Relaxed structures: amorphous SiO2/HfO2 with an oxide layer of 75% W and 25% Te

Each slab has the added oxide between SiO2 below and HfO2 above. Learned potentials melted, quenched and relaxed it. DFT then relaxed only its middle, for up to 12 steps.

A slab (Hf24O118Si24Te2W6), relaxed in r2SCAN:
174
Lattice="10.5 0 0 0 10.5 0 0 0 30" pbc="T T F"
O 1.002 2.716 5.02
O 2.278 7.878 5.042
O 2.104 0.169 5.083
O 9.487 4.816 5.138
O 1.642 5.239 5.149
O 3.65 2.209 5.285
O 10.461 9.365 5.345
Si 2.14 1.703 5.635
Si 0.465 4.179 5.562
Si 1.547 9.244 5.624
O 4.192 6.049 5.727
Si 2.596 6.413 5.747
O 9.032 7.354 5.728
O 7.857 9.764 5.691
O 6.905 5.936 5.785
O 5.622 3.816 5.884
Si 8.516 5.862 5.999
O 6.033 1.217 6.057
Si 4.952 2.414 6.233
Si 9.152 8.893 6.156
Si 5.515 5.344 6.4
Si 6.982 0.121 6.759
O 0.287 3.91 7.153
O 1.738 9.137 7.227
O 2.01 1.713 7.271
O 2.138 6.531 7.302
O 8.753 5.523 7.563
O 6.092 9.52 7.589
O 8.085 0.843 7.743
O 4.447 2.524 7.784
O 9.304 9.105 7.792
O 5.449 5.414 8.036
Si 2.284 7.912 8.124
O 3.814 0.083 8.151
Si 3.244 1.565 8.313
Si 9.769 4.477 8.253
O 3.886 8.082 8.373
Si 4.805 9.402 8.56
O 9.013 3.124 8.706
Si 8.949 10.359 8.756
O 10.231 0.62 9.438
Si 5.921 5.218 9.544
O 10.283 5.286 9.539
O 1.545 7.774 9.561
O 2.84 2.057 9.768
O 6.966 4.053 9.841
O 6.718 6.622 9.943
Si 8.198 3.073 10.094
O 8.092 9.783 10.051
O 5.13 9.532 10.165
O 4.638 4.922 10.472
O 7.592 1.689 10.586
O 1.535 4.188 10.947
Si 0.35 0.561 10.978
Si 10.479 4.604 10.996
O 1.495 9.946 10.952
Si 2.313 2.778 11.113
Si 1.752 8.374 11.062
O 9.316 3.488 11.192
Si 8.045 0.329 11.332
O 3.292 8.143 11.499
O 1.117 1.821 11.614
Si 4.672 8.965 11.627
Te 7.276 6.867 11.745
O 9.558 0.318 11.92
O 3.56 3.084 12.089
O 5.775 7.874 12.141
O 10.118 5.604 12.175
O 0.751 7.834 12.193
Te 4.441 4.828 12.448
O 6.532 5.311 12.409
O 7.051 0.069 12.521
O 4.634 10.01 12.855
Si 0.401 6.594 13.194
O 1.823 5.893 13.606
Si 5.957 10.457 13.737
O 5.208 3.816 13.852
O 9.895 6.824 14.4
O 5.59 1.321 14.511
O 4.597 6.641 14.55
O 6.679 9.376 14.705
O 2.923 1.837 14.999
O 2.301 8.112 15.023
W 2.964 6.406 15.05
W 4.386 2.675 15.165
O 3.175 4.458 15.495
Hf 9.323 6.073 16.218
O 8.095 4.329 16.324
O 0.254 4.641 16.396
O 7.646 7.452 16.389
W 7.014 9.144 16.61
O 5.458 10.037 16.779
O 8.296 10.328 16.848
O 4.779 2.856 16.869
O 2.521 6.475 16.859
O 0.328 10.005 16.906
Hf 1.763 8.558 17.014
O 10.444 7.318 17.214
Hf 1.96 4.456 17.362
O 9.449 2.089 17.568
O 3.101 9.781 17.612
W 8.457 3.575 17.927
O 4.855 7.324 17.852
W 9.843 0.241 18.222
O 6.887 2.851 18.219
O 2.624 2.856 18.412
O 8.831 5.454 18.441
O 6.792 8.972 18.605
Hf 4.729 10.069 18.716
O 3.585 5.165 18.844
O 0.977 5.242 18.949
Hf 4.693 3.338 19.042
O 1.568 8.123 18.992
O 0.667 1.001 19.054
O 6.001 5.161 19.103
O 9.575 9.042 19.133
O 5.362 1.421 19.299
Hf 10.335 6.951 19.278
W 4.758 6.647 19.447
O 8.451 0.533 19.622
O 8.54 3.493 19.944
O 4.441 8.534 19.962
O 3.329 0.154 20.156
Hf 7.793 8.959 20.338
Hf 7.061 1.723 20.442
Hf 2.04 1.678 20.487
Hf 7.538 5.246 20.473
O 8.621 7.031 20.462
Hf 2.177 4.937 20.566
Hf 2.464 8.81 20.625
O 3.51 3.27 20.704
O 3.363 6.667 20.75
O 6.138 6.878 20.848
O 0.926 3.36 21.027
O 6.168 3.483 20.953
O 0.849 6.785 21.036
O 6.415 10.336 21.014
O 1.077 10.319 21.105
O 2.124 1.631 22.632
O 7.371 1.627 22.62
O 2.127 5.129 22.638
O 7.374 5.134 22.622
O 2.124 8.624 22.631
O 7.372 8.626 22.626
O 4.844 1.62 22.82
O 10.1 1.63 22.821
O 4.85 5.123 22.829
O 10.101 5.126 22.826
O 4.848 8.62 22.826
O 10.099 8.628 22.82
Hf 0.718 3.378 23.12
Hf 5.961 3.372 23.104
Hf 0.718 6.877 23.117
Hf 5.967 6.873 23.114
Hf 0.716 10.377 23.111
Hf 5.962 10.373 23.109
Hf 3.38 1.619 24.216
Hf 8.627 1.627 24.205
Hf 3.383 5.12 24.222
Hf 8.628 5.126 24.209
Hf 3.38 8.619 24.217
Hf 8.63 8.627 24.208
O 2.088 3.372 24.595
O 4.532 3.366 24.639
O 7.336 3.379 24.571
O 9.776 3.375 24.641
O 2.088 6.879 24.594
O 4.532 6.869 24.644
O 7.337 6.878 24.587
O 9.777 6.879 24.635
O 2.088 10.376 24.583
O 4.531 10.369 24.642
O 7.336 10.383 24.578
O 9.777 10.377 24.634

A slab (Hf24O118Si24Te2W6), relaxed in r2SCAN:
174
Lattice="10.5 0 0 0 10.5 0 0 0 31" pbc="T T F"
O 3.56 4.599 5.413
O 1.228 3.155 5.616
O 5.62 2.829 5.74
O 6.222 5.467 5.668
O 1.014 5.761 5.766
O 0.452 0.403 6.011
O 6.392 0.08 6.124
Si 5.069 4.354 6.06
Si 2.032 4.522 6.065
O 8.871 6.285 6.081
O 6.923 8.059 6.189
O 0.21 8.219 6.271
Si 7.275 6.494 6.423
Si 0.953 1.858 6.577
Si 10.4 6.647 6.568
Si 6.131 1.59 6.692
Si 10.399 9.663 6.944
Si 7.186 9.444 7.003
O 8.786 9.761 7.114
O 2.431 1.623 7.187
O 7.603 1.926 7.251
O 10.278 2.245 7.632
O 4.848 4.446 7.667
O 2.263 4.556 7.677
O 5.017 1.381 7.845
O 8.531 4.134 8.007
O 7.056 6.276 8.014
Si 8.781 2.547 8.139
O 0.083 6.417 8.178
Si 3.51 1.493 8.379
O 0.661 9.747 8.389
O 6.623 9.384 8.539
Si 3.548 4.322 8.636
Si 7.683 5.137 8.945
O 3.064 0.186 9.188
O 3.448 2.837 9.284
O 8.562 1.894 9.53
Si 1.456 10.483 9.611
Si 10.36 5.719 9.674
O 9.044 8.691 9.723
O 6.617 4.414 9.911
O 3.597 5.317 9.931
O 8.769 5.78 9.941
Si 7.498 9.175 9.94
O 0.956 1.486 10.018
O 0.291 4.145 10.097
O 0.433 6.91 10.627
O 6.647 8.02 10.691
Si 10.232 8.385 10.826
O 1.001 9.455 10.8
O 7.636 10.499 10.945
Si 8.166 1.546 11.027
Si 0.412 2.694 10.973
O 6.905 2.402 11.537
Si 6.585 3.99 11.489
Si 3.924 5.421 11.54
O 9.547 2.085 11.726
O 4.536 6.914 11.874
O 5.08 4.35 11.967
Si 5.72 8.015 12.015
O 5.098 9.562 12.145
O 1.438 2.927 12.205
O 9.512 8.481 12.25
O 7.744 4.732 12.336
O 2.575 5.221 12.431
O 10.404 4.827 13.02
Si 1.453 4.243 13.188
O 6.639 8.066 13.346
O 5.529 1.429 13.528
Si 8.844 4.971 13.507
Te 1.594 7.915 13.574
W 5.969 10.293 13.653
O 2.756 9.401 13.866
O 7.734 10.307 14.015
O 8.674 6.424 14.134
Hf 8.69 8.364 14.062
O 0.204 8.587 14.6
O 8.464 3.91 14.716
O 1.786 4.017 14.738
O 2.222 6.763 14.844
O 4.988 9.796 15.132
Si 3.362 9.98 15.235
O 2.944 1.036 15.376
O 10.331 5.246 16.241
O 8.706 8.719 16.175
Hf 1.95 5.266 16.326
W 8.982 4.156 16.501
O 2.892 9.121 16.491
O 6.579 2.707 16.598
O 6.324 6.915 16.558
O 3.63 3.492 16.702
Te 2.528 1.979 17.013
O 9.704 2.717 17.05
O 3.615 6.282 17.103
O 0.258 0.132 17.239
O 1.208 7.179 17.279
W 9.245 9.78 17.497
O 4.208 1.317 17.734
O 7.933 0.404 17.802
W 5.406 2.829 17.82
O 7.984 4.932 17.816
W 5.331 6.559 17.87
W 2.596 8.019 17.979
O 1.591 4.607 18.178
O 5.369 4.616 18.202
O 4.523 8.138 18.353
O 2.012 9.4 18.937
O 6.259 2.135 19.3
O 9.474 9.276 19.273
O 2.169 1.655 19.457
O 6.372 6.718 19.459
O 2.465 6.898 19.571
O 9.737 6.696 19.656
O 6.257 9.532 19.711
O 9.582 1.364 19.792
O 9.685 4.216 19.776
Hf 0.79 0.298 19.93
Hf 0.885 5.394 19.878
Hf 8.081 5.499 19.878
Hf 7.741 0.152 20.042
O 4.274 3.784 20.676
O 7.59 3.982 21.092
Hf 2.742 2.611 21.155
Hf 9.607 2.801 21.186
O 1.151 3.905 21.197
Hf 9.68 8.011 21.234
Hf 5.969 8.15 21.159
O 0.875 9.217 21.225
Hf 5.903 2.83 21.274
Hf 2.775 8.007 21.303
O 4.253 9.213 21.279
O 8.056 9.245 21.448
O 7.721 1.483 21.612
O 7.936 6.672 21.601
O 0.829 1.401 21.673
O 4.392 1.482 21.738
O 0.861 6.641 21.688
O 4.394 6.744 21.684
O 2.608 2.595 23.327
O 6.11 2.599 23.324
O 9.602 2.602 23.328
O 2.624 7.844 23.32
O 6.117 7.848 23.32
O 9.61 7.849 23.327
O 2.612 0.069 23.516
O 6.117 0.072 23.515
O 9.614 0.072 23.518
O 2.616 5.317 23.52
O 6.116 5.32 23.522
O 9.616 5.323 23.53
Hf 0.863 1.185 23.809
Hf 4.364 1.187 23.805
Hf 7.864 1.191 23.807
Hf 0.868 6.433 23.81
Hf 4.368 6.436 23.806
Hf 7.864 6.439 23.812
Hf 2.614 3.849 24.912
Hf 6.113 3.849 24.912
Hf 9.611 3.85 24.917
Hf 2.618 9.098 24.905
Hf 6.117 9.101 24.904
Hf 9.615 9.102 24.91
O 0.858 2.553 25.283
O 4.363 2.555 25.279
O 7.857 2.557 25.285
O 0.868 4.995 25.342
O 4.362 4.999 25.338
O 7.863 5 25.342
O 0.873 7.804 25.277
O 4.372 7.806 25.278
O 7.861 7.808 25.284
O 0.866 10.244 25.335
O 4.365 10.248 25.33
O 7.867 10.251 25.332

A slab (Hf24O118Si24Te2W6), relaxed in r2SCAN:
174
Lattice="10.5 0 0 0 10.5 0 0 0 31" pbc="T T F"
O 8.038 7.598 5.469
O 9.515 9.741 5.492
O 1.297 8.131 5.554
O 1.598 0.231 5.719
O 1.614 5.299 5.672
O 8.597 4.931 5.854
O 6.602 9.758 5.948
O 2.584 2.646 5.968
Si 8.099 9.102 6.099
Si 0.568 9.525 6.052
O 4.185 0.449 6.429
Si 8.619 6.443 6.433
Si 1.216 6.733 6.395
O 0.085 3.268 6.466
Si 1.607 3.85 6.476
Si 2.69 1.112 6.551
O 10.165 6.702 6.834
Si 9.147 3.828 6.93
O 7.977 2.748 7.096
Si 5.559 10.349 7.087
O 2.138 6.81 7.73
O 8.351 9.051 7.71
O 0.426 9.484 7.678
O 6.371 1.012 7.835
O 7.773 6.522 7.805
O 2.039 4.202 7.995
O 2.243 1.185 8.121
O 9.152 0.88 8.296
Si 7.746 1.691 8.291
O 5.19 9.317 8.319
O 9.245 4.48 8.438
Si 9.56 9.828 8.466
Si 2.451 5.575 8.743
Si 8.066 5.465 8.986
O 4.051 5.562 8.988
O 6.657 4.666 9.065
Si 2.322 0.971 9.706
O 7.592 2.38 9.695
Si 5.193 4.744 9.79
Si 5.023 8.661 9.781
O 4.686 3.239 9.894
O 1.344 5.547 9.936
O 9.113 6.269 10.05
O 6.068 7.404 10.086
O 3.477 8.194 10.058
O 9.29 9.531 10.082
O 3.876 0.908 10.154
O 1.662 10.082 10.193
O 1.623 2.167 10.582
Si 0.133 6.336 10.675
O 0.849 7.792 10.875
Si 2.185 8.721 10.924
O 5.466 9.694 10.949
Si 4.618 2.073 10.997
Si 7.576 2.217 11.276
O 5.372 5.295 11.313
O 8.73 1.151 11.632
O 6.065 1.736 11.606
Si 6.154 6.676 11.571
Si 8.928 10.039 11.594
O 7.912 3.688 11.844
Si 2.036 2.367 12.152
O 3.65 2.48 12.235
O 10.396 5.711 12.206
O 7.633 6.29 12.158
O 7.591 9.435 12.333
O 2.784 6.056 12.353
O 2.736 9.021 12.438
Si 5.967 9.301 12.433
O 10.168 9.736 12.598
O 5.606 7.72 12.655
O 1.35 3.615 12.883
O 1.595 1.059 12.983
W 8.173 4.886 13.292
Te 1.485 5.446 13.393
O 5.009 9.972 13.582
Si 0.529 0.068 13.68
O 7.171 1.528 13.906
O 9.194 3.378 13.984
O 6.738 4.665 14.134
W 3.33 9.314 14.254
O 1.442 9.587 14.588
O 10.086 0.936 14.657
O 9.102 5.918 14.672
O 3.578 7.735 14.759
W 8.48 1.899 14.915
O 3.56 10.237 15.938
O 8.076 0.292 16.142
O 7.894 2.97 16.227
W 9.538 5.665 16.479
O 2.679 5.217 16.711
O 10.32 4.103 16.788
O 0.067 6.919 17.068
Te 2.318 0.363 17.315
O 3.774 2.733 17.289
O 8.159 5.397 17.569
O 1.631 9.207 17.77
W 8.184 0.115 17.924
W 3.52 4.33 17.914
O 9.54 1.449 18.123
Hf 8.661 3.253 18.131
O 7.09 1.768 18.331
O 5.086 5.184 18.332
O 9.343 9.273 18.267
O 6.633 9.656 18.294
O 3.314 0.462 18.896
Hf 0.451 8.589 19.34
O 2.439 4.241 19.479
O 10.014 3.896 19.58
O 9.818 6.827 19.629
O 7.496 3.748 19.797
O 1.868 7.126 19.824
O 7.062 7.106 19.904
Hf 6.159 5.322 20.09
O 8.006 0.231 20.162
Hf 6.36 1.782 20.22
Hf 0.661 5.433 20.159
Hf 6.256 9.047 20.18
O 4.972 3.226 20.343
O 4.498 8.223 20.27
O 0.904 10.433 20.277
O 5.138 0.279 20.76
Hf 2.941 0.176 20.908
O 4.572 5.585 21.272
Hf 8.643 7.115 21.331
Hf 3.235 7.202 21.317
O 9.966 8.692 21.283
Hf 8.89 3.642 21.427
Hf 3.386 3.791 21.364
Hf 9.546 0.203 21.461
O 2.542 1.969 21.689
O 10.062 2.068 21.662
O 9.944 5.413 21.736
O 2.073 5.368 21.795
O 7.383 5.361 21.817
O 7.357 2.164 21.872
O 7.349 8.764 21.86
O 2.403 8.97 21.866
O 3.385 0.187 23.476
O 8.635 0.187 23.48
O 3.382 3.687 23.478
O 8.634 3.686 23.482
O 3.385 7.187 23.475
O 8.636 7.186 23.48
O 0.856 0.187 23.669
O 6.107 0.187 23.673
O 0.855 3.687 23.673
O 6.105 3.685 23.672
O 0.856 7.187 23.672
O 6.109 7.186 23.672
Hf 1.971 1.938 23.959
Hf 7.222 1.937 23.965
Hf 1.97 5.438 23.959
Hf 7.221 5.435 23.963
Hf 1.972 8.937 23.957
Hf 7.223 8.936 23.962
Hf 4.635 0.185 25.062
Hf 9.887 0.185 25.063
Hf 4.634 3.684 25.063
Hf 9.885 3.686 25.066
Hf 4.635 7.185 25.059
Hf 9.886 7.186 25.065
O 3.339 1.938 25.434
O 8.591 1.938 25.44
O 3.338 5.441 25.433
O 8.589 5.438 25.439
O 3.34 8.94 25.432
O 8.591 8.939 25.438
O 0.533 1.935 25.486
O 5.781 1.936 25.489
O 0.532 5.437 25.487
O 5.78 5.434 25.485
O 0.533 8.937 25.485
O 5.782 8.935 25.485

A slab (Hf24O118Si24Te2W6), relaxed in r2SCAN:
174
Lattice="10.5 0 0 0 10.5 0 0 0 31" pbc="T T F"
O 6.117 7.909 5.528
O 3.55 8.438 5.467
O 8.722 7.001 5.699
O 0.806 8.001 5.661
O 2.307 5.9 5.908
O 5.354 0.035 6.126
Si 2.321 7.546 6.089
O 6.654 5.325 6.169
Si 4.986 8.916 6.153
Si 7.18 6.887 6.259
O 6.625 2.439 6.53
Si 10.06 7.42 6.565
O 7.717 10.283 6.995
Si 6.469 0.862 7.051
O 0.992 3.598 7.102
Si 6.401 3.985 7.112
Si 1.484 5.181 7.156
O 0.138 6.085 7.326
O 9.618 8.591 7.617
O 4.889 4.062 7.681
O 7.299 7.582 7.744
O 2.421 7.739 7.704
O 4.834 8.659 7.759
Si 8.091 9.01 7.982
O 7.447 4.266 8.311
Si 1.266 2.675 8.436
O 2.571 5.163 8.382
O 0.709 1.144 8.549
O 2.777 10.134 8.546
O 2.889 2.609 8.628
Si 3.432 8.661 8.554
O 6.251 1.048 8.675
Si 3.678 4.028 8.748
O 7.821 9.538 9.472
Si 1.765 0.38 9.604
O 0.613 3.473 9.705
Si 7.697 4.986 9.693
O 9.133 5.75 9.694
Si 6.762 0.178 9.963
O 3.652 8.171 10.064
O 4.15 3.734 10.314
O 6.619 6.066 10.339
O 2.685 1.273 10.64
O 0.75 10.093 10.582
O 5.538 9.92 10.692
O 7.545 1.171 10.98
O 7.584 4.039 11.046
O 9.994 7.932 10.975
Si 9.683 6.375 11.101
Si 0.753 4.002 11.219
Si 3.399 2.597 11.296
O 0.611 5.613 11.348
Si 4.497 8.827 11.299
Si 10.366 9.311 11.687
Si 7.08 5.428 11.826
O 2.126 3.445 11.87
O 10.025 3.474 12.118
O 8.505 6.173 12.23
O 5.115 7.644 12.162
O 3.461 9.706 12.22
O 9.004 10.003 12.248
Si 8.025 0.777 12.487
O 4.406 2.086 12.484
O 6.021 5.257 12.978
O 0.777 9.061 13.013
O 6.6 0.616 13.266
O 8.876 1.742 13.48
Si 9.606 3.16 13.63
Si 5.281 1.453 13.726
Hf 4.577 6.453 13.668
O 3.01 4.997 13.815
Te 2.454 9.412 13.833
O 2.942 7.639 13.874
O 0.53 6.122 14.347
O 8.611 4.163 14.426
O 0.541 3.258 14.47
O 5.791 2.789 14.632
O 4.523 0.585 14.842
W 1.526 4.827 14.787
O 5.52 7.803 14.896
O 7.704 6.488 15.382
O 4.953 5.292 15.47
Si 8.35 5.058 15.748
O 1.793 8.577 15.955
W 5.368 3.728 16.161
W 6.747 7.953 16.168
O 8.586 8.643 16.349
O 3.791 2.814 16.456
O 2.021 5.023 16.515
O 6.27 9.67 16.501
O 9.688 5.263 16.619
O 7.232 4.302 16.726
O 8.736 0.907 16.804
Hf 4.855 0.65 16.975
O 2.98 10.469 17.337
O 6.035 2.312 17.477
W 2.32 8.598 17.623
W 9.045 9.934 17.582
O 1.291 2.391 17.676
O 6.256 7.1 17.669
O 3.789 7.56 17.695
O 0.337 9.981 17.909
O 4.86 4.586 17.985
Hf 2.6 3.752 18.068
O 1.148 7.386 18.254
Hf 10.191 5.958 18.375
O 5.39 10.492 18.722
Hf 6.829 3.725 18.931
O 9.141 7.765 18.875
Hf 1.58 0.915 18.957
W 4.913 6.46 19.098
O 8.115 10.026 19.145
O 1.161 4.815 19.157
O 8.617 4.961 19.231
O 3.085 2.235 19.428
O 8.052 2.255 19.529
O 2.419 9.434 19.501
O 3.408 5.69 19.728
O 6.208 5.535 19.926
Hf 6.598 0.757 20.083
O 4.906 7.888 20.16
O 0.174 1.229 20.271
O 5.622 2.628 20.262
Te 9.439 8.403 20.642
O 10.456 6.685 20.742
Hf 1.761 5.475 21.064
Hf 9.272 2.216 21.212
Hf 8.805 5.35 21.243
Hf 3.553 9.199 21.183
O 5.048 0.243 21.308
Hf 3.922 2.063 21.268
O 10.383 4.129 21.365
O 8.056 7.392 21.476
O 7.964 0.611 21.641
O 2.594 0.468 21.655
O 2.699 3.816 21.678
O 7.775 3.77 21.703
O 2.502 7.397 21.66
O 3.852 2.139 23.334
O 9.101 2.136 23.332
O 3.853 5.628 23.333
O 9.102 5.633 23.332
O 3.856 9.129 23.328
O 9.108 9.131 23.332
O 1.323 2.131 23.523
O 6.573 2.133 23.526
O 1.324 5.63 23.523
O 6.574 5.631 23.529
O 1.328 9.132 23.531
O 6.579 9.13 23.521
Hf 2.439 0.383 23.813
Hf 7.691 0.383 23.809
Hf 2.443 3.882 23.815
Hf 7.692 3.882 23.815
Hf 2.443 7.38 23.811
Hf 7.694 7.381 23.814
Hf 5.105 2.131 24.919
Hf 10.354 2.132 24.917
Hf 5.105 5.63 24.92
Hf 10.356 5.631 24.918
Hf 5.107 9.129 24.912
Hf 10.355 9.13 24.92
O 0.999 0.383 25.342
O 3.808 0.384 25.284
O 6.249 0.378 25.334
O 9.056 0.385 25.285
O 1.003 3.879 25.341
O 3.809 3.889 25.293
O 6.253 3.878 25.344
O 9.06 3.889 25.29
O 1.004 7.379 25.34
O 3.812 7.382 25.283
O 6.254 7.383 25.341
O 9.062 7.383 25.29

A slab (Hf24O118Si24Te2W6), relaxed in r2SCAN:
174
Lattice="10.5 0 0 0 10.5 0 0 0 31" pbc="T T F"
O 10.174 3.996 5.445
O 0.719 6.55 5.513
O 10.313 9.225 5.606
O 7.575 3.194 5.747
O 9.475 1.37 5.837
O 2.319 4.42 5.824
O 6.128 1.006 5.923
O 4.923 3.544 6.098
Si 0.816 5 6.078
Si 9.132 2.937 6.154
Si 0.765 8.012 6.217
O 2.261 8.677 6.277
Si 6.217 2.586 6.424
O 4.152 6.164 6.366
Si 10.264 0.127 6.49
O 5.412 8.695 6.5
Si 3.755 4.588 6.597
O 3.888 0.28 6.677
O 1.303 0.606 6.706
Si 5.433 10.312 6.818
Si 2.505 10.096 7.079
Si 4.936 7.294 7.242
O 0.504 5.069 7.676
O 6.242 6.45 7.69
O 9.269 3.171 7.758
O 0.287 7.834 7.761
O 6.409 2.52 8.05
O 9.679 10.195 7.953
O 8.171 8.088 8.111
O 3.454 4.271 8.16
O 6.099 10.469 8.3
Si 9.75 4.507 8.543
O 4.032 7.667 8.547
Si 9.619 8.668 8.511
O 8.523 5.543 8.669
Si 7.463 6.754 8.682
O 2.544 9.824 8.671
Si 6.594 1.3 9.111
Si 3.35 8.719 9.584
O 8.098 1.134 9.664
Si 3.116 4.168 9.699
O 2.118 2.889 10.046
O 10.226 4.133 10.035
O 6.861 7.172 10.115
O 9.87 8.546 10.114
O 2.227 5.432 10.169
O 5.612 1.698 10.335
O 4.58 4.343 10.388
O 4.398 9.586 10.476
O 2.532 7.87 10.718
Si 0.695 3.122 10.858
O 10.238 1.808 11.114
Si 8.707 1.233 11.174
Si 2.456 6.401 11.436
Si 6.858 7.236 11.729
Si 9.476 8.799 11.673
O 8.744 10.233 11.777
Si 5.933 1.952 11.912
Si 5.015 4.814 11.895
O 7.557 2.044 11.993
O 6.345 5.739 12.128
Si 4.751 9.597 12.056
O 8.384 7.679 12.174
O 1.171 3.671 12.299
O 3.778 5.847 12.254
O 5.831 8.393 12.296
O 5.257 3.305 12.527
O 1.218 6.264 12.479
O 5.379 0.528 12.566
O 0.346 8.895 12.6
O 3.35 9.364 12.898
Si 0.964 4.902 13.368
Te 1.634 10.147 13.352
O 9.183 1.506 14.024
O 9.989 4.695 13.975
O 7.591 3.684 14.25
O 2.056 4.895 14.573
W 9.121 3.116 14.734
Te 7.105 10.228 14.941
O 1.81 9.613 15.063
O 0.741 2.728 15.204
O 6.278 1.369 15.299
O 5.673 5.264 15.378
O 0.025 7.867 15.59
O 5.561 9.203 15.653
O 3.408 2.516 15.779
W 2.096 3.588 15.979
O 8.186 0.002 16.434
O 8.755 2.831 16.542
W 1.184 8.401 16.722
O 3.155 8.131 16.769
O 3.428 5.021 16.878
W 5.192 5.144 16.997
O 3.462 0.194 17.099
Hf 7.183 1.749 17.13
W 4.497 9.374 17.221
O 6.005 3.511 17.605
O 0.643 9.836 17.634
O 1.339 3.596 17.652
O 5.731 6.773 17.688
O 5.975 0.077 17.784
O 0.873 7.07 17.943
O 7.405 1.744 19.228
O 4.576 8.961 19.162
O 10.119 1.685 19.436
O 2.074 1.592 19.453
O 4.81 5.09 19.464
O 7.344 5.156 19.485
O 10.16 5.345 19.54
O 2.046 5.412 19.544
Hf 0.94 3.369 19.593
O 1.988 8.536 19.591
O 7.138 8.657 19.59
O 4.904 1.727 19.68
Hf 6.23 6.833 19.737
O 10.064 8.463 19.655
Hf 0.86 10.434 19.7
Hf 6.111 3.447 19.835
Hf 6.137 10.489 19.805
W 0.908 6.902 19.914
Hf 3.428 1.67 20.993
Hf 8.816 1.717 20.958
Hf 8.77 5.135 20.986
Hf 3.493 5.184 20.999
Hf 3.467 8.714 20.996
Hf 8.655 8.696 21.017
O 2.377 3.458 21.079
O 7.642 0.036 21.188
O 7.611 3.373 21.227
O 2.34 10.394 21.212
O 7.686 6.886 21.266
O 2.277 6.956 21.347
O 4.872 7.004 21.307
O 10.155 3.436 21.387
O 4.877 10.316 21.443
O 10.148 10.441 21.396
O 4.878 3.525 21.494
O 10.247 6.858 21.471
O 3.762 1.69 23.11
O 9.013 1.693 23.114
O 3.754 5.176 23.113
O 9.004 5.177 23.114
O 3.761 8.68 23.111
O 9.013 8.68 23.113
O 1.036 1.682 23.304
O 6.287 1.686 23.307
O 1.03 5.179 23.309
O 6.28 5.185 23.314
O 1.037 8.677 23.301
O 6.283 8.681 23.308
Hf 5.166 3.433 23.599
Hf 10.413 3.429 23.6
Hf 5.166 6.932 23.6
Hf 10.418 6.928 23.597
Hf 5.172 10.435 23.596
Hf 10.423 10.429 23.594
Hf 2.504 1.681 24.692
Hf 7.755 1.685 24.697
Hf 2.499 5.177 24.696
Hf 7.75 5.182 24.7
Hf 2.503 8.677 24.692
Hf 7.753 8.682 24.694
O 1.349 3.429 25.126
O 3.79 3.431 25.07
O 6.599 3.433 25.128
O 9.04 3.433 25.075
O 1.352 6.93 25.125
O 3.791 6.93 25.067
O 6.602 6.937 25.13
O 9.043 6.93 25.065
O 1.356 10.427 25.119
O 3.794 10.434 25.061
O 6.606 10.433 25.122
O 9.046 10.434 25.061
